Relaxed crystal structures

ZnMoO4 (P-1), relaxed in HSE06:
{"group": "P-1", "cell": {"a": 6.983, "b": 8.393, "c": 9.789, "alpha": 97.33, "beta": 106.63, "gamma": 101.93}, "sites": [["Zn", "2i", 0.0321, 0.1164, 0.2867], ["Zn", "2i", 0.2518, 0.6932, 0.9103], ["Zn", "2i", 0.4664, 0.2989, 0.5159], ["Mo", "2i", 0.0204, 0.291, 0.6253], ["Mo", "2i", 0.301, 0.3991, 0.161], ["Mo", "2i", 0.4958, 0.0139, 0.2436], ["O", "2i", 0.0207, 0.1212, 0.7128], ["O", "2i", 0.0521, 0.2701, 0.145], ["O", "2i", 0.1419, 0.2666, 0.4871], ["O", "2i", 0.1458, 0.4747, 0.7513], ["O", "2i", 0.2338, 0.7091, 0.46], ["O", "2i", 0.256, 0.5574, 0.0708], ["O", "2i", 0.2664, 0.8675, 0.766], ["O", "2i", 0.3414, 0.9032, 0.0747], ["O", "2i", 0.3547, 0.1404, 0.3182], ["O", "2i", 0.4437, 0.2923, 0.0822], ["O", "2i", 0.4426, 0.4842, 0.3471], ["O", "2i", 0.4482, 0.1259, 0.6463]]}

La3Mo4O16F (P-1), relaxed in HSE06:
{"group": "P-1", "cell": {"a": 7.267, "b": 7.497, "c": 14.757, "alpha": 102.41, "beta": 101.2, "gamma": 100.68}, "sites": [["La", "2i", 0.109, 0.1596, 0.2375], ["La", "2i", 0.2192, 0.7206, 0.3781], ["La", "2i", 0.281, 0.6537, 0.1053], ["Mo", "2i", 0.1611, 0.4199, 0.8307], ["Mo", "2i", 0.2262, 0.2607, 0.4862], ["Mo", "2i", 0.3103, 0.0901, 0.0157], ["Mo", "2i", 0.4006, 0.9233, 0.6725], ["O", "2i", 0.0306, 0.7877, 0.2153], ["O", "2i", 0.0642, 0.2364, 0.5574], ["O", "2i", 0.0948, 0.5373, 0.9322], ["O", "2i", 0.1326, 0.5377, 0.743], ["O", "2i", 0.1438, 0.9657, 0.9092], ["O", "2i", 0.171, 0.4148, 0.4149], ["O", "2i", 0.1926, 0.9131, 0.7155], ["O", "2i", 0.2027, 0.0552, 0.3933], ["O", "2i", 0.2465, 0.3019, 0.0476], ["O", "2i", 0.2618, 0.9906, 0.1126], ["O", "2i", 0.3361, 0.8855, 0.5484], ["O", "2i", 0.3926, 0.3807, 0.8606], ["O", "2i", 0.4372, 0.8509, 0.2776], ["O", "2i", 0.4513, 0.8293, 0.0003], ["O", "2i", 0.4578, 0.3322, 0.5584], ["O", "2i", 0.4715, 0.2387, 0.2976], ["F", "2i", 0.226, 0.4846, 0.2307]]}

NaLa3GeMo3O16 (P-4), relaxed in HSE06:
{"group": "P-4", "cell": {"a": 5.321, "c": 11.697}, "sites": [["Ge", "1a", 0, 0, 0], ["Mo", "1d", 0.5, 0.5, 0.5], ["Mo", "2g", 0, 0.5, 0.2418], ["Na", "1b", 0, 0, 0.5], ["La", "1c", 0.5, 0.5, 0], ["La", "2g", 0, 0.5, 0.7554], ["O", "4h", 0.2317, 0.1559, 0.0839], ["O", "4h", 0.7409, 0.6278, 0.585], ["O", "4h", 0.8673, 0.7326, 0.3267], ["O", "4h", 0.3538, 0.2566, 0.8311]]}

La3Mo4O16F (P-1), relaxed in r2SCAN:
{"group": "P-1", "cell": {"a": 7.255, "b": 7.461, "c": 14.74, "alpha": 102.36, "beta": 101.33, "gamma": 100.22}, "sites": [["La", "2i", 0.1083, 0.1645, 0.2389], ["La", "2i", 0.2162, 0.7207, 0.3774], ["La", "2i", 0.2797, 0.6556, 0.1052], ["Mo", "2i", 0.1602, 0.4255, 0.8308], ["Mo", "2i", 0.2285, 0.2598, 0.4883], ["Mo", "2i", 0.3089, 0.0919, 0.015], ["Mo", "2i", 0.4004, 0.9246, 0.6715], ["O", "2i", 0.029, 0.7858, 0.2139], ["O", "2i", 0.0697, 0.2276, 0.5617], ["O", "2i", 0.0915, 0.5448, 0.9321], ["O", "2i", 0.1248, 0.5432, 0.7412], ["O", "2i", 0.1429, 0.9614, 0.9081], ["O", "2i", 0.164, 0.4169, 0.4186], ["O", "2i", 0.1912, 0.9176, 0.7151], ["O", "2i", 0.2084, 0.0573, 0.3921], ["O", "2i", 0.2401, 0.3052, 0.0436], ["O", "2i", 0.2632, 0.9959, 0.1142], ["O", "2i", 0.3346, 0.893, 0.5466], ["O", "2i", 0.395, 0.388, 0.861], ["O", "2i", 0.4348, 0.8498, 0.2765], ["O", "2i", 0.4505, 0.8273, 0.0001], ["O", "2i", 0.4634, 0.3374, 0.5594], ["O", "2i", 0.4752, 0.2446, 0.3002], ["F", "2i", 0.2318, 0.4855, 0.231]]}
